Relaxed structures: Cmc21 WP2(111) on Im-3m Mo(111)

2 cells of WP2(111) on 4 of Mo(111), with [11-2] along [1-21]; the film is strained by +1.8% and −0.1% in the plane and −0.4% along its normal. The learned potential PET-MAD placed the film on the substrate, for up to three pairs of terminations. DFT then relaxed up to 6 Å on each side of the interface, with the rest of the substrate held and the rest of the film rigid, and the same atoms of each slab alone.

The interface (52 Mo, 40 P and 20 W atoms), relaxed in r2SCAN+rVV10:
112
Lattice="0 7.713 0 -8.9062 0 0 0 0 38.4" pbc="T T F"
Mo -6.674 3.851 7.612
Mo -2.221 3.851 7.612
Mo -8.901 7.707 7.612
Mo -4.448 7.707 7.612
Mo -6.676 1.283 8.331
Mo -2.222 1.283 8.331
Mo -8.902 5.139 8.331
Mo -4.449 5.139 8.331
Mo -8.903 2.567 9.056
Mo -4.45 2.567 9.056
Mo -6.676 6.424 9.056
Mo -2.223 6.424 9.056
Mo -6.677 3.853 10.05
Mo -2.224 3.853 10.05
Mo -8.903 7.71 10.05
Mo -4.45 7.71 10.05
Mo -6.678 1.284 10.946
Mo -2.224 1.284 10.946
Mo -8.904 5.141 10.946
Mo -4.451 5.141 10.946
Mo -8.905 2.57 11.838
Mo -4.452 2.57 11.838
Mo -6.678 6.426 11.838
Mo -2.225 6.426 11.838
Mo -4.453 0 12.793
Mo 0 0 12.793
Mo -6.68 3.857 12.793
Mo -2.227 3.857 12.793
Mo -6.689 1.269 13.666
Mo -2.215 1.284 13.708
Mo -4.436 5.132 13.691
Mo -0.014 5.132 13.682
Mo -6.694 6.411 14.515
Mo -4.423 2.568 14.614
Mo -0.031 2.564 14.587
Mo -2.229 6.43 14.589
Mo -6.663 3.824 15.426
Mo -4.447 0.017 15.454
Mo -0.03 0 15.53
Mo -2.202 3.849 15.526
Mo -6.705 1.265 16.298
Mo -4.462 5.127 16.385
Mo -0.013 5.136 16.399
Mo -2.227 1.275 16.541
Mo -6.633 6.372 17.081
Mo -8.888 2.564 17.259
Mo -2.325 6.388 17.253
Mo -4.402 2.668 17.356
Mo -6.608 3.687 18.05
Mo -4.823 0.174 18.068
Mo -2.206 4.053 18.263
Mo -8.711 7.578 18.413
P -8.29 5.19 18.826
P -2.693 0.315 18.97
P -7.829 1.857 19.428
W -1.332 2.017 19.712
W -6.058 5.92 19.698
P -3.637 5.312 19.946
P -5.055 0.334 20.442
W -5.804 2.641 20.395
P -0.612 4.291 20.394
P -3.447 3.084 20.479
W -1.534 6.546 20.474
P -7.943 6.97 20.695
P -5.941 4.727 21.797
P -1.431 0.938 21.868
W -8.643 2.678 22.146
W -4.185 6.498 22.152
P -6.305 1.994 22.698
P -1.866 5.839 22.759
P -3.294 0.985 22.974
W -4.213 3.357 22.966
P -7.749 4.831 22.984
W -8.672 7.224 22.973
P -1.751 3.724 23.218
P -6.215 7.6 23.237
P -8.666 1.562 24.396
P -4.218 5.392 24.392
W -6.944 3.293 24.769
W -2.49 7.15 24.769
P -4.589 2.627 25.341
P -0.136 6.483 25.341
W -6.959 0.116 25.581
P -1.591 1.619 25.56
W -2.506 3.973 25.581
P -6.044 5.475 25.56
P -4.515 0.521 25.809
P -0.062 4.377 25.809
P -6.984 2.174 26.991
P -2.531 6.031 26.991
W -0.8 0.059 27.347
W -5.253 3.916 27.347
P -2.915 3.238 27.912
P -7.368 7.094 27.912
P -8.82 2.246 28.145
P -4.367 6.103 28.145
W -5.314 0.749 28.165
W -0.861 4.605 28.165
P -2.846 1.109 28.329
P -7.299 4.965 28.329
P -5.287 2.837 29.721
P -0.834 6.694 29.721
W -8.06 0.749 29.871
W -3.607 4.605 29.871
W -3.548 1.306 30.511
W -8.001 5.163 30.511
P -5.729 0.081 30.595
P -1.276 3.938 30.595
P -7.248 2.926 30.677
P -2.795 6.782 30.677
P -1.179 1.756 30.866
P -5.632 5.613 30.866

The strained slab of Cmc21 WP2(111) alone (40 P and 20 W atoms), relaxed in r2SCAN+rVV10:
60
Lattice="0 7.713 0 -8.9062 0 0 0 0 25.6" pbc="T T F"
P -3.031 0.25 6.957
P -7.484 4.106 6.957
W -1.514 1.88 7.594
W -5.967 5.736 7.594
P -5.082 0.296 7.854
P -8.044 1.392 7.864
P -0.629 4.153 7.854
P -3.591 5.249 7.864
W -6.02 2.703 8.228
W -1.567 6.559 8.228
P -3.52 3.096 8.31
P -7.973 6.952 8.31
P -1.54 0.91 9.662
P -5.993 4.766 9.662
W -8.671 2.644 9.954
W -4.218 6.5 9.954
P -6.344 1.972 10.504
P -1.891 5.828 10.504
P -3.386 0.965 10.762
W -4.269 3.344 10.774
P -7.839 4.821 10.763
W -8.722 7.201 10.774
P -1.817 3.712 10.98
P -6.27 7.568 10.98
P -8.714 1.533 12.176
P -4.261 5.389 12.176
W -6.99 3.28 12.542
W -2.537 7.136 12.542
P -4.635 2.613 13.114
P -0.182 6.47 13.114
P -1.637 1.605 13.334
P -6.091 5.462 13.334
W -7.006 0.103 13.354
W -2.553 3.959 13.354
P -4.561 0.507 13.583
P -0.108 4.364 13.583
P -7.031 2.161 14.764
P -2.578 6.017 14.764
W -0.847 0.045 15.121
W -5.3 3.902 15.121
P -2.961 3.224 15.686
P -7.415 7.081 15.686
W -5.361 0.735 15.938
P -8.867 2.232 15.919
W -0.908 4.592 15.938
P -4.414 6.089 15.919
P -2.892 1.095 16.103
P -7.346 4.952 16.103
P -5.334 2.824 17.495
P -0.88 6.68 17.495
W -8.107 0.735 17.644
W -3.654 4.592 17.644
W -3.595 1.292 18.285
W -8.048 5.149 18.285
P -5.776 0.068 18.369
P -1.322 3.924 18.369
P -7.295 2.912 18.45
P -2.842 6.769 18.45
P -1.225 1.743 18.64
P -5.678 5.599 18.64
